Relaxed structures: P4/mmm CoPt(001) on P-3m1 HfS2(0001)

5 cells of CoPt(001) on 3 of HfS2(0001), with [110] along [11-20]; the film is strained by −0.2% and −3.9% in the plane and +2.3% along its normal. The learned potential PET-MAD placed the film on the substrate, for up to three pairs of terminations. DFT then relaxed up to 6 Å on each side of the interface, with the rest of the substrate held and the rest of the film rigid, and the same atoms of each slab alone.

The interface (20 Co, 12 Hf, 20 Pt and 24 S atoms), relaxed in r2SCAN+rVV10:
76
Lattice="3.6298 0 0 -1.8149 9.4306 0 0 0 50.4" pbc="T T F"
S 1.813 1.04 7.449
S -0.002 4.183 7.449
S 1.813 7.327 7.449
Hf 1.81 3.13 8.885
Hf -0.005 6.273 8.885
Hf 1.81 9.417 8.885
S -0.003 2.088 10.319
S 1.812 5.232 10.319
S -0.003 8.375 10.319
S 1.815 1.048 13.33
S 0 4.191 13.33
S 1.815 7.335 13.33
Hf 0 0 14.766
Hf 1.815 3.144 14.766
Hf 0 6.287 14.766
S 0 2.096 16.202
S 1.815 5.239 16.202
S 0 8.383 16.202
S 1.815 1.048 19.215
S 0 4.191 19.215
S 1.815 7.335 19.215
Hf 0 0 20.651
Hf 1.815 3.144 20.651
Hf 0 6.287 20.651
S 0 2.096 22.087
S 1.815 5.239 22.087
S 0 8.383 22.087
S 1.836 1.141 24.927
S 1.785 7.319 24.869
S 0.056 4.128 25.043
Hf 0.022 0.004 26.241
Hf -0.045 6.284 26.285
Hf 1.88 3.141 26.531
S 0.023 8.403 27.747
S 0.072 1.961 27.899
S 1.761 5.356 27.855
Co 0.77 0.597 29.737
Co 2.587 2.596 29.752
Co 0.811 4.415 29.786
Co -0.991 6.33 29.774
Co 0.758 8.192 29.849
Pt 2.6 0.668 31.624
Pt 0.798 2.545 31.626
Pt 0.798 6.313 31.647
Pt 2.62 4.426 31.651
Pt -1.039 8.203 31.679
Co 0.788 0.674 33.529
Co 2.611 2.537 33.547
Co 0.798 4.434 33.55
Co -1.016 6.291 33.541
Co 0.787 8.216 33.553
Pt 2.609 0.659 35.438
Pt 0.794 2.545 35.438
Pt 2.609 4.431 35.438
Pt 0.794 6.317 35.438
Pt -1.021 8.203 35.438
Co 0.794 0.659 37.335
Co 2.609 2.545 37.335
Co 0.794 4.431 37.335
Co -1.021 6.317 37.335
Co 0.794 8.203 37.335
Pt 2.609 0.659 39.233
Pt 0.794 2.545 39.233
Pt 2.609 4.431 39.233
Pt 0.794 6.317 39.233
Pt -1.021 8.203 39.233
Co 0.794 0.659 41.13
Co 2.609 2.545 41.13
Co 0.794 4.431 41.13
Co -1.021 6.317 41.13
Co 0.794 8.203 41.13
Pt 2.609 0.659 43.028
Pt 0.794 2.545 43.028
Pt 2.609 4.431 43.028
Pt 0.794 6.317 43.028
Pt -1.021 8.203 43.028

The strained slab of P4/mmm CoPt(001) alone (20 Co and 20 Pt atoms), relaxed in r2SCAN+rVV10:
40
Lattice="3.6298 0 0 -1.8149 9.4306 0 0 0 26.88" pbc="T T F"
Co 0.806 0.669 6.841
Co 2.621 2.556 6.841
Co 0.806 4.442 6.841
Co -1.009 6.328 6.841
Co 0.806 8.214 6.841
Pt 2.621 0.669 8.704
Pt 0.806 2.556 8.704
Pt 2.621 4.442 8.704
Pt 0.806 6.328 8.704
Pt -1.009 8.214 8.704
Co 0.806 0.669 10.591
Co 2.621 2.556 10.591
Co 0.806 4.442 10.591
Co -1.009 6.328 10.591
Co 0.806 8.214 10.591
Pt 2.621 0.669 12.491
Pt 0.806 2.556 12.491
Pt 2.621 4.442 12.491
Pt 0.806 6.328 12.491
Pt -1.009 8.214 12.491
Co 0.806 0.669 14.389
Co 2.621 2.556 14.389
Co 0.806 4.442 14.389
Co -1.009 6.328 14.389
Co 0.806 8.214 14.389
Pt 2.621 0.669 16.286
Pt 0.806 2.556 16.286
Pt 2.621 4.442 16.286
Pt 0.806 6.328 16.286
Pt -1.009 8.214 16.286
Co 0.806 0.669 18.184
Co 2.621 2.556 18.184
Co 0.806 4.442 18.184
Co -1.009 6.328 18.184
Co 0.806 8.214 18.184
Pt 2.621 0.669 20.081
Pt 0.806 2.556 20.081
Pt 2.621 4.442 20.081
Pt 0.806 6.328 20.081
Pt -1.009 8.214 20.081

The interface (20 Co, 12 Hf, 20 Pt and 24 S atoms), relaxed in r2SCAN+rVV10:
76
Lattice="3.6298 0 0 -1.8149 9.4306 0 0 0 50.4" pbc="T T F"
S 1.813 1.04 7.264
S -0.002 4.183 7.264
S 1.813 7.327 7.264
Hf 1.81 3.13 8.7
Hf -0.005 6.273 8.7
Hf 1.81 9.417 8.7
S -0.003 2.088 10.135
S 1.812 5.232 10.135
S -0.003 8.375 10.135
S 1.815 1.048 13.146
S 0 4.191 13.146
S 1.815 7.335 13.146
Hf 0 0 14.581
Hf 1.815 3.144 14.581
Hf 0 6.287 14.581
S 0 2.096 16.017
S 1.815 5.239 16.017
S 0 8.383 16.017
S 1.815 1.048 19.031
S 0 4.191 19.031
S 1.815 7.335 19.031
Hf 0 0 20.467
Hf 1.815 3.144 20.467
Hf 0 6.287 20.467
S 0 2.096 21.903
S 1.815 5.239 21.903
S 0 8.383 21.903
S 1.847 1.091 24.687
S 0.042 4.306 24.768
S 1.842 7.3 24.847
Hf 0.024 0.03 26.085
Hf 1.855 3.184 26.111
Hf 0.017 6.317 26.339
S 0.08 2.118 27.559
S 0.006 8.531 27.641
S 1.84 5.172 27.72
Pt 0.588 2.08 29.921
Pt 2.42 0.175 29.989
Pt 2.419 3.975 30.003
Pt 0.613 5.868 29.988
Pt -1.199 7.734 30.062
Co 0.6 0.231 31.82
Co 2.402 2.077 31.787
Co 0.603 3.939 31.816
Co 2.452 5.847 31.827
Co 0.635 7.734 31.845
Pt 2.431 0.196 33.737
Pt 0.614 2.082 33.738
Pt 2.43 3.965 33.734
Pt 0.619 5.849 33.742
Pt -1.196 7.74 33.75
Co 0.616 0.194 35.622
Co 2.431 2.08 35.622
Co 0.616 3.966 35.622
Co 2.431 5.852 35.622
Co 0.616 7.738 35.622
Pt 2.431 0.194 37.52
Pt 0.616 2.08 37.52
Pt 2.431 3.966 37.52
Pt 0.616 5.852 37.52
Pt -1.199 7.738 37.52
Co 0.616 0.194 39.417
Co 2.431 2.08 39.417
Co 0.616 3.966 39.417
Co 2.431 5.852 39.417
Co 0.616 7.738 39.417
Pt 2.431 0.194 41.315
Pt 0.616 2.08 41.315
Pt 2.431 3.966 41.315
Pt 0.616 5.852 41.315
Pt -1.199 7.738 41.315
Co 0.616 0.194 43.212
Co 2.431 2.08 43.212
Co 0.616 3.966 43.212
Co 2.431 5.852 43.212
Co 0.616 7.738 43.212

The strained slab of P4/mmm CoPt(001) alone (20 Co and 20 Pt atoms), relaxed in r2SCAN+rVV10:
40
Lattice="3.6298 0 0 -1.8149 9.4306 0 0 0 26.88" pbc="T T F"
Pt 2.452 0.202 6.862
Pt 0.637 2.088 6.862
Pt 2.452 3.974 6.862
Pt 0.637 5.861 6.862
Pt -1.178 7.747 6.862
Co 0.637 0.202 8.678
Co 2.451 2.088 8.678
Co 0.637 3.975 8.678
Co 2.451 5.861 8.678
Co 0.637 7.747 8.678
Pt 2.451 0.202 10.608
Pt 0.636 2.088 10.608
Pt 2.451 3.975 10.608
Pt 0.637 5.861 10.608
Pt -1.178 7.747 10.608
Co 0.636 0.202 12.491
Co 2.451 2.088 12.491
Co 0.636 3.974 12.491
Co 2.451 5.861 12.491
Co 0.636 7.747 12.491
Pt 2.451 0.202 14.389
Pt 0.636 2.088 14.389
Pt 2.451 3.974 14.389
Pt 0.636 5.861 14.389
Pt -1.179 7.747 14.389
Co 0.636 0.202 16.286
Co 2.451 2.088 16.286
Co 0.636 3.974 16.286
Co 2.451 5.861 16.286
Co 0.636 7.747 16.286
Pt 2.451 0.202 18.184
Pt 0.636 2.088 18.184
Pt 2.451 3.974 18.184
Pt 0.636 5.861 18.184
Pt -1.179 7.747 18.184
Co 0.636 0.202 20.081
Co 2.451 2.088 20.081
Co 0.636 3.974 20.081
Co 2.451 5.861 20.081
Co 0.636 7.747 20.081
